Relaxed structures: Au3Sn on amorphous Al2O3

The learned potential PET-MAD made the oxide and the electrode by melting and quenching. DFT then relaxed the atoms toward forces of 0.1 eV/Å.

A periodic stack of oxide and electrode (Al58Au47O87Sn15), relaxed in r2SCAN:
207
Lattice="10.5 0 0 0 10.5 0 0 0 28.5256" pbc="T T T"
O 8.831 2.508 0.236
Al 1.585 3.096 0.296
O 0.81 6.718 0.28
O 6.456 6.756 0.423
O 8.881 8.412 0.526
Al 8.305 10.182 0.536
O 3.245 2.425 0.588
O 9.046 5.879 0.618
Al 4.696 1.354 0.74
O 0.24 4.023 1.062
Al 5.138 5.806 1.108
O 0.88 1.395 1.251
Al 7.507 7.735 1.4
O 2.401 9.188 1.398
O 3.504 6.357 1.456
O 6.876 9.338 1.579
Al 10.497 5.67 1.697
Al 9.088 2.315 1.989
O 8.496 0.627 2.06
O 5.641 1.235 2.236
O 5.794 5.099 2.544
O 7.76 3.391 2.574
Al 6.838 0 2.894
O 1.133 6.317 2.913
Al 0.922 1.117 2.977
O 7.447 7.029 3.022
Al 2.178 9.438 3.026
Al 7.675 5.143 3.132
Al 2.837 6.538 3.066
Al 6.366 2.501 3.256
O 9.444 5.438 3.311
O 10.304 2.404 3.392
O 2.589 0.619 3.535
O 0.444 9.915 3.451
O 2.856 8.099 3.933
O 3.357 5.213 4.078
O 7.162 1.229 4.234
O 5.096 3.156 4.246
Al 5.175 4.96 4.236
O 6.047 9.374 4.194
Al 0.15 6.149 4.408
Al 6.638 7.701 4.434
O 7.036 4.771 4.754
O 5.31 6.644 4.945
Al 0.096 3.05 5.066
Al 0.104 9.454 5.139
Al 2.559 0.83 5.336
O 0.839 4.732 5.295
O 0.441 7.691 5.258
O 1.444 2.091 5.491
Al 2.624 4.908 5.711
Al 2.466 8.185 5.719
O 4.27 0.983 5.826
O 9.007 2.761 5.795
O 7.661 7.807 5.846
O 1.738 9.814 5.849
Al 5.332 10.024 5.757
Al 7.848 1.297 5.866
O 9.222 10.267 5.868
Al 4.924 2.666 5.953
Al 7.739 3.993 6.188
O 4.203 8.752 6.261
O 3.869 3.949 6.421
O 2.897 6.573 6.386
O 6.612 2.628 6.51
Al 4.644 7.043 6.571
O 6.819 10.426 6.652
Al 8.128 9.238 6.834
O 8.284 5.229 7.202
Al 7.577 6.761 7.426
O 5.85 6.827 7.745
O 8.451 8.152 8.155
Sn 0.171 3.071 9.001
Au 9.069 0.839 9.534
Sn 6.675 2.214 9.853
Au 2.005 7.298 9.974
Au 3.496 9.518 9.972
Au 2.312 1.796 10.239
Au 2.404 4.592 10.169
Sn 5.531 7.584 10.226
Au 10.369 5.542 10.355
Au 7.618 5.621 10.356
Sn 8.893 8.159 10.352
Sn 0.815 9.905 10.432
Au 5.125 4.629 10.576
Au 6.988 9.956 10.92
Au 8.89 3.359 11.254
Au 4.718 1.029 11.363
Au 3.547 6.136 12.38
Au 0.516 7.425 12.542
Au 0.733 2.478 12.645
Au 3.562 3.336 12.663
Au 6.357 2.919 12.757
Au 8.631 1.056 12.883
Au 3.085 8.964 12.896
Au 5.691 7.799 13.002
Au 0.579 10.231 13.155
Sn 7.675 5.967 13.285
Au 8.566 8.676 13.296
Sn 1.317 4.988 13.615
Sn 6.2 10.421 13.612
Au 3.696 1.029 14.095
Au 8.765 3.593 14.112
Au 5.305 4.914 14.519
Sn 3.191 7.094 15.028
Sn 1.431 1.98 15.267
Sn 10.131 7.366 15.313
Sn 7.907 1.573 15.848
Au 5.741 7.415 15.923
Au 2.521 9.75 15.857
Au 0.054 4.621 16.044
Au 7.89 5.589 16.014
Au 7.838 9.233 16
Au 10.33 10.206 16.044
Au 2.855 4.394 16.076
Au 5.157 2.417 16.155
Au 5.214 10.139 16.189
Au 10.206 2.252 17.436
Au 5.339 4.827 17.392
Au 1.34 8.195 17.818
Au 9.692 6.473 18.286
Au 4.144 7.24 18.423
Au 7.945 4.178 18.497
Au 6.969 6.872 18.565
Au 7.956 1.398 18.786
Sn 1.756 5.687 18.832
Au 8.878 9.172 18.768
Au 6.168 9.546 18.842
Au 3.455 9.929 18.762
Au 0.849 0.141 19.044
Au 3.311 3.542 19.026
Sn 5.238 1.683 19.198
Au 9.943 3.067 20.099
Sn 1.761 2.027 20.735
O 1.909 6.4 20.885
O 4.777 4.852 21.342
O 9.64 7.791 21.303
O 5.655 1.979 21.474
O 7.823 4.574 21.516
Al 3.391 5.94 21.746
Al 6.457 5.512 21.767
O 6.722 7.218 21.8
Al 0.53 6.983 21.889
Al 8.258 8.164 22.23
Al 9.319 4.159 22.255
O 7.166 9.605 22.252
Al 6.272 0.616 22.448
Al 5.13 3.392 22.436
O 4.048 7.373 22.635
Al 5.6 8.397 22.647
O 10.487 5.433 22.763
O 4.834 10.061 22.929
O 2.648 5.343 23.261
O 1.219 7.86 23.291
O 5.955 4.792 23.457
O 6.8 1.63 23.805
O 4.306 2.563 23.776
O 9.177 3.403 23.817
O 8.818 7.79 23.941
Al 2.723 7.059 24.041
Al 1.11 5.003 24.081
O 6.153 7.817 24.247
Al 4.056 10.319 24.435
Al 5.696 6.112 24.579
Al 8.164 2.343 24.672
O 2.567 0.786 24.787
O 1.37 3.39 24.82
Al 10.437 7.675 24.782
Al 2.91 2.559 24.885
O 3.19 8.846 25.129
Al 5.526 2.163 25.183
O 1.215 6.408 25.191
O 4.072 6.399 25.231
O 0.189 9.445 25.342
Al 7.665 7.849 25.377
O 5.175 0.452 25.626
O 9.483 1.484 25.567
Al 1.807 9.942 25.654
O 6.887 6.19 25.91
O 7.719 9.594 25.896
O 7.012 2.631 26.022
Al 0.09 2.88 26.006
Al 9.295 10.298 26.141
O 4.074 2.941 26.16
Al 4.21 7.772 26.272
O 9.339 7.446 26.389
O 9.938 4.265 26.73
O 5.65 8.43 26.846
Al 6.115 10.091 26.922
O 1.06 2.156 27.33
O 1.944 10.105 27.392
Al 6.578 5.652 27.521
O 3.163 7.675 27.663
Al 7.221 2.478 27.835
Al 4.075 3.553 27.835
O 7.476 4.288 27.948
O 9.73 10.428 27.862
O 7.171 0.584 27.961
O 4.917 5.142 27.994
O 2.471 4.518 28.063
Al 9.752 7.209 28.073
Al 0.758 0.645 28.208
Al 9.219 4.225 28.292
O 4.561 10.359 28.349
O 5.545 2.59 28.369
Al 2.452 6.241 28.443
Al 3.168 9.311 28.433

A periodic stack of oxide and electrode (Al58Au47O87Sn15), relaxed in r2SCAN:
207
Lattice="10.5 0 0 0 10.5 0 0 0 28.2276" pbc="T T T"
O 9.932 1.086 0.051
O 2.365 1.869 0.326
O 7.14 2.587 0.313
O 6.83 7.658 0.565
O 2.191 9.904 0.704
Al 2.173 8.061 0.775
Al 8.269 1.323 0.865
O 4.103 8.124 0.997
Al 0.317 10.056 0.983
O 5.121 3.773 1.117
Al 6.942 4.271 1.186
O 0.286 3.261 1.282
Al 1.409 4.744 1.335
O 2.248 6.443 1.55
Al 2.434 0.882 1.746
O 0.527 8.375 1.702
O 10.358 5.487 2.009
Al 7.185 7.346 2.312
O 8.655 0.759 2.43
O 6.651 5.686 2.35
O 0.851 0.579 2.474
O 7.969 3.705 2.504
Al 9.699 3.912 2.517
Al 4.16 3.439 2.559
O 2.644 4.33 2.709
Al 10.462 7.078 2.73
Al 4.481 8.339 2.702
O 3.705 1.685 2.776
O 8.753 7.46 3.132
O 6.185 8.6 3.098
Al 2.658 6.037 3.206
Al 9.982 1.103 3.483
O 4.12 6.873 3.645
O 3.638 9.593 3.603
O 10.069 2.855 3.897
O 5.189 3.866 3.943
Al 7.047 4.63 3.932
O 1.211 6.661 3.974
Al 4.193 0.719 4.161
O 8.948 5.224 4.553
O 5.918 0.581 4.652
Al 6.387 9.352 4.767
O 6.727 6.253 4.897
Al 8.428 6.938 4.913
O 9.847 0.265 5.023
O 7.492 3.297 5.175
Al 5.059 6.717 5.231
Al 9.263 3.66 5.295
O 7.853 8.71 5.4
Al 4.302 3.875 5.541
Al 3.349 9.157 5.517
O 2.749 3.049 5.573
O 5.028 8.481 5.6
O 3.312 0.429 5.668
O 9.935 7.551 5.749
Al 6.619 1.893 5.826
Al 1.045 6.776 5.773
Al 9.47 9.246 5.929
O 4.221 5.496 6.048
O 2.154 8.098 6.039
O 5.056 2.5 6.422
O 0.953 5.171 6.382
O 10.205 2.763 6.531
O 7.812 1.091 6.733
Al 9.53 1.124 6.689
Al 1.399 3.54 6.692
Al 3.417 1.74 6.954
O 10.063 10.078 7.379
O 2.195 2.585 7.931
Sn 1.39 9.405 8.533
Au 3.927 10.47 8.726
Au 6.371 8.966 9.089
Au 9.595 5.406 9.239
Au 7.681 3.518 9.271
Sn 5.547 5.237 9.306
Au 1.427 6.815 9.359
Au 4.057 7.579 9.393
Sn 6.156 1.3 9.535
Au 9.737 8.325 10.125
Au 2.53 2.059 10.245
Au 7.57 6.712 10.507
Au 0.628 0.165 10.821
Au 3.151 5.255 10.839
Au 7.963 10.236 10.916
Sn 0.729 4.008 11.047
Au 9.211 2.179 11.147
Au 4.923 3.226 11.238
Au 3.325 9.438 11.284
Au 5.921 8.56 11.926
Sn 0.694 6.888 12.242
Au 5.733 0.822 12.322
Au 5.674 5.778 12.295
Sn 2.552 1.09 12.819
Au 7.228 3.49 12.859
Au 9.742 9.218 12.859
Au 9.513 5.032 13.359
Au 7.838 7.212 13.542
Au 0.35 2.663 13.587
Sn 3.322 5.4 13.63
Au 8.284 0.996 13.653
Au 1.989 8.827 13.652
Au 4.481 2.588 14.043
Au 4.661 7.792 14.246
Sn 6.07 10.033 14.796
Au 0.523 0.4 15.09
Au 6.59 5.223 15.052
Au 8.618 3.148 15.396
Au 1.287 4.706 15.433
Au 8.615 9.19 15.462
Au 9.975 6.814 15.561
Au 2.437 2.176 16.02
Au 2.558 7.072 16.027
Au 4.136 4.432 16.087
Au 3.238 9.764 16.063
Au 5.089 1.228 16.753
Au 5.333 6.93 16.831
Sn 0.644 8.849 16.977
Sn 9.308 1.13 17.142
Sn 6.492 3.412 17.245
Sn 9.707 4.738 17.434
Au 7.06 9.959 17.663
Au 0.696 2.534 18.483
Au 7.41 5.704 18.474
Sn 4.618 9.257 18.541
Au 2.736 0.694 18.574
Au 3.392 3.395 18.59
Au 3.12 7.08 18.91
Sn 8.424 8.094 18.985
Au 1.284 5.143 19.174
Au 0.526 7.76 19.438
Sn 4.978 5.264 19.512
Al 3.296 0.672 21.054
O 4.65 1.957 21.173
O 7.826 8.578 21.17
O 7.601 1.071 21.319
O 2.251 9.854 21.508
O 10.024 3.541 21.605
O 10.013 0.757 21.655
O 4.793 4.574 21.661
O 2.272 2.121 21.769
Al 8.974 2.188 21.827
Al 8.639 10.034 21.844
O 4.86 10.121 21.838
Al 5.932 1.048 21.93
Al 3.723 3.197 22.057
Al 0.776 10.183 22.247
Al 1.078 3.309 22.319
Al 7.402 7.305 22.276
O 5.575 7.321 22.36
O 7.345 5.474 22.629
O 10.069 8.922 22.564
O 2.341 4.527 22.657
Al 5.553 5.601 22.768
Al 4.66 8.764 22.89
O 8.403 2.702 23.496
O 6.125 1.575 23.586
O 8.222 10.264 23.581
Al 8.267 4.459 23.8
O 4.016 3.075 23.901
O 7.984 7.639 23.896
O 1.086 0.102 24.005
O 3.264 8.698 24.04
O 0.735 2.907 24.088
Al 3.246 4.629 24.155
Al 9.287 8.858 24.184
O 4.795 5.545 24.387
O 5.626 9.113 24.383
Al 7.744 1.248 24.46
O 9.657 5.092 24.7
Al 1.765 9.193 24.815
Al 0.463 1.419 24.981
Al 5.126 2.126 24.967
O 0.289 8.274 25.115
Al 0.562 4.222 25.237
Al 6.933 8.287 25.175
O 7.329 4.583 25.358
O 2.125 5.096 25.438
Al 4.215 9.581 25.423
O 9.335 1.01 25.546
O 4.046 0.861 25.562
O 6.627 1.272 25.911
O 8.322 9.07 25.913
Al 5.686 5.222 25.958
O 6.541 6.935 26.303
O 2.603 9.619 26.316
O 1.43 1.682 26.399
O 5.117 3.509 26.384
Al 8.809 4.794 26.44
O 10.195 3.692 26.732
Al 0.117 7.769 26.799
O 5.304 9.151 26.87
Al 9.059 10.399 26.948
O 9.367 6.54 26.991
Al 2.906 0.831 27.077
Al 2.634 5.719 27.077
O 4.373 6.163 27.135
Al 6.105 0.212 27.226
O 1.706 7.237 27.402
Al 7.762 6.81 27.601
O 10.227 9.237 27.67
Al 0.766 2.6 27.896
Al 5.426 2.711 27.95
O 7.607 5.075 27.931
Al 5.183 7.653 27.854
O 4.767 1.084 27.999
O 1.966 4.403 27.959
O 7.624 0.003 28.067

A periodic stack of oxide and electrode (Al58Au47O87Sn15), relaxed in r2SCAN:
207
Lattice="10.5 0 0 0 10.5 0 0 0 28.5291" pbc="T T T"
O 8.188 8.679 0.091
O 10.451 0.132 0.282
O 5.86 0.41 0.459
O 8.065 2.093 0.508
O 5.615 7.77 0.478
Al 6.439 6.252 0.733
Al 6.507 9.243 0.738
Al 9.322 7.495 0.836
Al 9.554 1.352 1.041
Al 2.143 1.789 1.499
Al 3.468 6.331 1.517
Al 1.822 9.026 1.597
O 5.083 5.452 1.673
O 7.972 6.638 1.712
Al 6.943 1.236 1.842
O 0.34 7.893 1.828
O 0.406 2.123 1.992
O 2.979 3.071 2.213
O 2.215 0.15 2.302
O 3.161 7.984 2.33
O 6.744 9.876 2.424
O 6.056 2.57 2.494
O 2.157 5.576 2.487
O 8.692 0.996 2.604
Al 5.479 4.127 2.915
Al 0.9 6.664 3.096
Al 8.127 6.24 3.41
Al 10.031 1.613 3.517
Al 2.512 4.043 3.541
O 9.885 5.799 3.486
O 6.936 4.92 3.796
Al 2.219 0.559 4.045
Al 6.719 9.229 4.038
O 4.16 4.564 4.084
O 7.948 7.861 4.172
Al 3.459 8.123 4.154
O 5.312 8.183 4.335
O 0.471 0.365 4.441
O 1.565 7.705 4.372
O 9.645 2.966 4.524
O 2.532 2.189 4.621
O 1.389 4.713 4.81
O 3.265 9.85 4.757
Al 10.106 4.668 4.909
O 6.802 10.449 5.39
O 5.24 2.596 5.635
Al 7.091 4.644 5.591
O 8.586 5.708 5.625
O 3.66 6.961 5.637
Al 4.13 5.251 5.694
Al 8.468 7.516 5.844
Al 3.578 2.45 6.019
O 9.92 8.457 6.047
Al 6.559 1.604 6.08
Al 5.368 7.543 6.055
Al 1.122 7.755 6.106
Al 0.048 10.16 6.079
O 7.671 3.051 6.213
O 5.775 5.679 6.195
Al 9.391 2.576 6.324
O 3.159 4.102 6.648
Al 3.3 9.941 6.568
O 9.62 0.939 6.714
O 10.371 3.96 6.672
Al 1.466 4.686 6.749
O 7.029 8.062 6.665
O 1.607 9.393 6.673
O 4.773 9.061 6.95
O 1.181 6.347 7.024
O 3.28 1.1 7.106
Al 6.451 9.679 7.321
O 6.532 0.922 7.726
Sn 2.925 1.328 9.346
Au 1.417 3.715 9.438
Sn 6.733 2.268 9.466
Au 0.194 1.206 9.679
Au 9.151 3.652 9.659
Au 6.838 8.513 9.659
Au 9.424 9.214 9.703
Au 4.368 3.818 9.817
Au 6.805 5.175 9.811
Au 9.316 6.449 9.806
Au 1.639 6.5 9.759
Au 4.413 6.667 9.757
Au 1.596 9.235 9.809
Au 4.31 9.463 9.929
Au 6.015 0.71 11.503
Sn 8.78 0.785 11.615
Au 2.165 4.639 11.945
Au 7.392 6.902 11.917
Sn 0.307 6.583 12.296
Au 1.504 0.918 12.37
Au 3.971 2.531 12.357
Au 10.223 3.053 12.377
Sn 4.371 7.255 12.487
Au 5.801 4.668 12.577
Au 3.758 9.978 12.745
Au 9.207 8.884 12.822
Au 6.424 9.097 13.239
Au 7.506 2.623 13.379
Sn 8.63 5.083 13.659
Au 1.348 9.016 13.823
Au 1.923 3.097 14.25
Au 3.694 5.267 14.332
Au 5.551 0.971 14.44
Au 6.412 6.699 14.7
Sn 1.534 6.618 15.234
Sn 5.382 3.439 15.451
Sn 9.774 9.61 15.546
Sn 3.26 10.133 15.552
Au 7.975 1.162 15.895
Sn 10.429 2.511 15.883
Au 9.829 5.231 16.062
Au 4.102 7.432 16.09
Au 6.04 9.471 16.285
Au 8.167 7.628 16.551
Au 3.077 2.309 16.662
Au 7.177 4.88 16.804
Au 1.134 0.331 17.325
Au 1.238 6.046 17.974
Au 6.117 1.103 18.053
Au 4.944 3.79 18.243
Au 10.26 8.424 18.181
Au 2.495 8.536 18.183
Sn 9.075 0.996 18.482
Au 10.405 3.663 18.46
Au 5.202 8.22 18.703
Sn 3.608 0.579 18.895
Au 8.796 6.074 18.889
Au 7.672 9.226 19.038
Au 7.659 3.265 19.141
Au 3.561 6.025 19.35
Sn 2.457 3.409 19.491
Sn 6.259 5.918 19.678
Al 8.156 9.955 21.386
O 9.173 0.944 21.574
Al 7.836 2.216 21.608
O 9.823 9.085 21.625
O 2.681 6.907 21.726
O 6.813 0.649 21.804
O 3.415 4.038 21.841
O 6.391 6.157 21.769
O 6.483 3.438 21.942
O 2.054 10.051 21.885
O 4.232 1.451 21.985
O 0.992 1.882 22.063
O 4.745 8.954 22.057
Al 0.203 0.082 22.165
Al 2.93 8.528 22.304
Al 4.812 3.14 22.372
O 8.87 3.497 22.399
Al 5.314 0.115 22.502
Al 2.551 1.182 22.45
Al 6.013 7.724 22.528
O 7.557 8.615 22.542
Al 2.554 5.385 22.571
Al 7.535 4.855 22.688
Al 9.196 7.863 22.699
Al 0.054 3.178 22.849
O 8.916 6.12 22.772
O 0.863 4.815 22.981
Al 10.26 5.867 23.944
O 0.289 10.323 23.933
O 10.456 7.625 23.968
O 2.662 8.334 24.045
O 4.852 3.087 24.137
O 5.114 0.196 24.234
O 2.595 1.389 24.196
O 3.275 5.579 24.189
O 5.526 7.482 24.203
O 7.012 5.027 24.338
O 0.048 2.635 24.523
Al 3.81 7.191 24.93
Al 1.01 8.773 24.903
Al 1.016 1.072 25.025
Al 4.151 1.665 25.035
Al 4.235 4.412 25.182
Al 6.428 6.325 25.279
O 10.072 5.266 25.578
Al 5.294 9.784 25.786
O 4.898 5.813 26.024
O 1.628 10.112 25.988
O 3.425 3.125 26.075
Al 10.378 3.479 26.107
O 7.837 6.925 26.236
O 1.771 7.27 26.251
O 4.199 8.429 26.278
O 6.893 9.528 26.313
O 4.519 0.714 26.516
O 9.957 8.963 26.496
O 0.796 1.933 26.672
Al 8.258 8.626 26.778
O 8.824 3.679 26.948
Al 8.758 5.531 26.959
Al 2.215 2.823 27.251
O 1.229 4.293 27.297
Al 1.178 6.042 27.427
Al 2.949 8.008 27.405
Al 0.647 9.918 27.421
O 5.772 2.913 27.71
Al 4.84 1.518 28.032
Al 7.393 3.35 27.971
O 9.995 6.387 28.094
O 7.327 5.165 28.184
O 2.714 6.53 28.446
O 2.03 9.131 28.396
O 3.006 1.811 28.472

A periodic stack of oxide and electrode (Al58Au47O87Sn15), relaxed in r2SCAN:
207
Lattice="10.5 0 0 0 10.5 0 0 0 27.9738" pbc="T T T"
O 7.656 2.891 0.084
O 8.609 5.479 0.106
O 7.949 0.156 0.244
Al 4.579 4.902 0.433
O 5.001 3.103 0.698
O 5.608 6.277 0.702
Al 7.386 6.728 0.678
O 2.906 5.159 0.975
O 4.322 0.443 1.067
O 3.496 8.261 1.087
Al 1.826 7.325 1.193
Al 0.516 1.879 1.347
O 0.34 6.143 1.285
Al 2.632 9.908 1.284
Al 6.617 2.974 1.546
O 1.255 3.428 1.506
O 6.754 8.294 1.581
O 1.155 8.92 1.846
Al 8.289 0.435 1.914
Al 5.051 7.787 1.921
O 1.935 0.956 1.991
O 6.755 1.303 2.354
O 9.627 1.553 2.408
O 8.108 6.439 2.356
Al 1.823 4.875 2.473
Al 5.176 0.495 2.627
O 8.96 9.515 2.601
O 6.499 4.251 2.661
Al 9.798 6.042 2.729
O 2.253 6.598 2.831
Al 7.94 8.153 2.947
O 5.03 9.33 3.129
Al 2.608 2.129 3.212
O 2.986 3.86 3.441
O 4.926 6.741 3.43
Al 0.31 8.916 3.484
O 0.302 4.917 3.649
O 4.188 1.46 3.73
O 9.696 7.486 3.832
Al 6.226 5.473 3.873
Al 10.105 1.335 4.112
O 1.257 1.911 4.328
Al 3.097 7.176 4.286
O 1.865 8.567 4.42
O 7.187 8.143 4.569
O 10.279 10.182 4.665
Al 5.561 8.904 4.798
O 8.783 1.974 5.088
Al 3.617 4.33 5.056
O 5.286 4.736 5.207
O 7.592 5.591 5.151
O 2.511 5.709 5.328
O 5.908 0.08 5.392
Al 0.776 5.116 5.373
Al 8.636 7.101 5.402
O 4.037 8.284 5.53
Al 4.55 1.454 5.572
Al 7.307 1.145 5.887
Al 2.523 9.28 5.921
O 6.124 2.441 6.023
O 3.359 2.854 5.956
O 3.007 0.471 6.061
Al 1.788 1.96 6.094
O 10.203 6.263 6.115
O 0.662 3.58 6.235
Al 6.715 4.225 6.311
O 9.141 8.425 6.53
Al 10.011 10.055 6.461
Al 9.665 2.651 6.586
O 0.289 1.218 6.81
O 1.059 8.991 6.954
O 8.388 0.388 7.058
O 8.306 3.613 7.154
Al 0.016 7.553 7.323
Au 5.962 5.763 8.363
Au 4.974 3.3 8.797
Sn 8.014 10.398 9.139
Sn 8.219 4.561 9.153
Au 5.889 8.392 9.214
Au 5.391 0.639 9.257
Au 0.27 6.082 9.315
Au 8.596 7.768 9.385
Sn 2.546 4.497 9.453
Au 2.812 1.691 9.596
Au 3.265 9.237 9.564
Au 0.175 0.642 10.072
Au 0.155 3.463 10.161
Au 4.005 6.595 10.317
Au 0.694 8.514 10.462
Au 8.334 2.117 10.745
Au 5.737 2.527 11.455
Au 6.069 5.276 11.832
Au 2.282 0.059 11.911
Au 8.156 7.239 12.14
Au 0.2 6.217 12.186
Au 5.531 8.072 12.15
Au 6.984 0.082 12.28
Au 2.72 4.887 12.263
Sn 1.259 2.477 12.541
Sn 9.558 9.642 12.464
Sn 8.542 4.352 12.562
Au 2.601 7.728 12.555
Sn 4.556 0.805 13.334
Au 9.397 1.614 13.668
Au 4.721 3.551 13.754
Au 7.102 8.753 14.411
Sn 0.262 8.222 14.658
Au 2.433 9.878 14.655
Au 10.124 5.328 14.805
Sn 4.468 7.786 14.758
Au 2.161 3.699 14.881
Au 7.995 3.43 15.21
Au 7.464 6.066 15.2
Au 2.153 6.378 15.352
Au 7.686 0.663 15.656
Sn 0.9 1.424 15.735
Au 4.739 5.326 15.856
Au 5 10.312 15.954
Sn 5.575 2.541 16.2
Au 8.782 8.67 16.539
Au 2.965 8.498 17.206
Au 0.498 4.209 17.414
Au 2.944 2.875 17.468
Au 6.551 7.271 17.503
Au 0.397 7.121 17.586
Au 0.473 9.873 17.717
Au 9.629 1.768 17.773
Sn 8.753 5.668 18.236
Au 2.71 5.843 18.247
Au 7.506 3.359 18.413
Sn 2.865 0.402 18.629
Au 5.115 4.609 18.602
Au 5.429 9.507 18.627
Au 5.169 1.787 18.858
Sn 7.593 0.644 19.269
Sn 4.695 7.101 19.599
O 9.176 5.869 20.381
O 2.625 0.322 20.961
O 10.306 0.374 20.965
Al 10.048 7.109 21.327
O 7.676 1.552 21.427
O 1.065 8.124 21.394
Al 1.126 9.916 21.426
Al 8.816 4.564 21.499
O 9.98 3.22 21.736
Al 9.379 1.498 21.815
Al 3.329 1.593 21.94
O 4.747 2.706 21.91
O 7.15 4.199 21.884
O 0.684 5.778 22.086
Al 6.489 2.597 22.171
O 8.894 8.069 22.152
O 2.375 3.077 22.323
O 6.094 7.056 22.322
Al 0.914 4.025 22.464
Al 1.931 7.002 22.653
O 3.214 5.671 22.821
Al 3.918 4.02 22.933
O 3.4 8.11 22.881
Al 7.382 8.202 22.97
O 8.827 5.438 23.096
Al 7.022 5.642 23.138
O 1.382 10.151 23.22
Al 4.596 6.777 23.33
O 3.852 0.691 23.47
O 6.85 9.727 23.485
O 9.298 0.941 23.554
O 5.446 4.939 23.6
Al 3.043 9.628 23.65
O 6.438 1.925 23.905
Al 7.617 0.579 24.153
O 0.537 4.279 24.158
Al 10.143 5.874 24.24
O 0.944 7.208 24.296
Al 0.254 0.372 24.372
O 7.346 7.064 24.391
Al 4.785 1.712 24.619
O 4.063 3.3 24.604
O 4.751 6.692 25.159
O 0.899 1.768 25.289
O 2.971 9.043 25.307
Al 4.867 4.834 25.413
Al 0.153 3.39 25.606
O 9.482 5.662 25.837
Al 1.339 8.259 25.762
O 0.45 9.833 25.786
O 7.882 0.345 25.885
Al 6.398 7.091 25.877
O 8.966 2.992 25.997
O 6.526 5.101 26.191
O 4.6 0.979 26.252
O 5.603 8.99 26.552
Al 4.024 9.721 26.565
Al 1.282 0.813 26.79
Al 8.087 4.403 26.772
O 3.843 4.543 26.833
O 0.78 4.363 26.968
Al 7.249 9.514 27.042
Al 8.554 1.566 27.141
O 7.616 7.745 27.109
O 1.14 7.289 27.242
Al 10.34 5.907 27.447
O 2.48 2.203 27.467
O 2.481 10.145 27.477
O 10.361 1.348 27.768
Al 4.147 1.756 27.838
Al 2.245 3.949 27.784
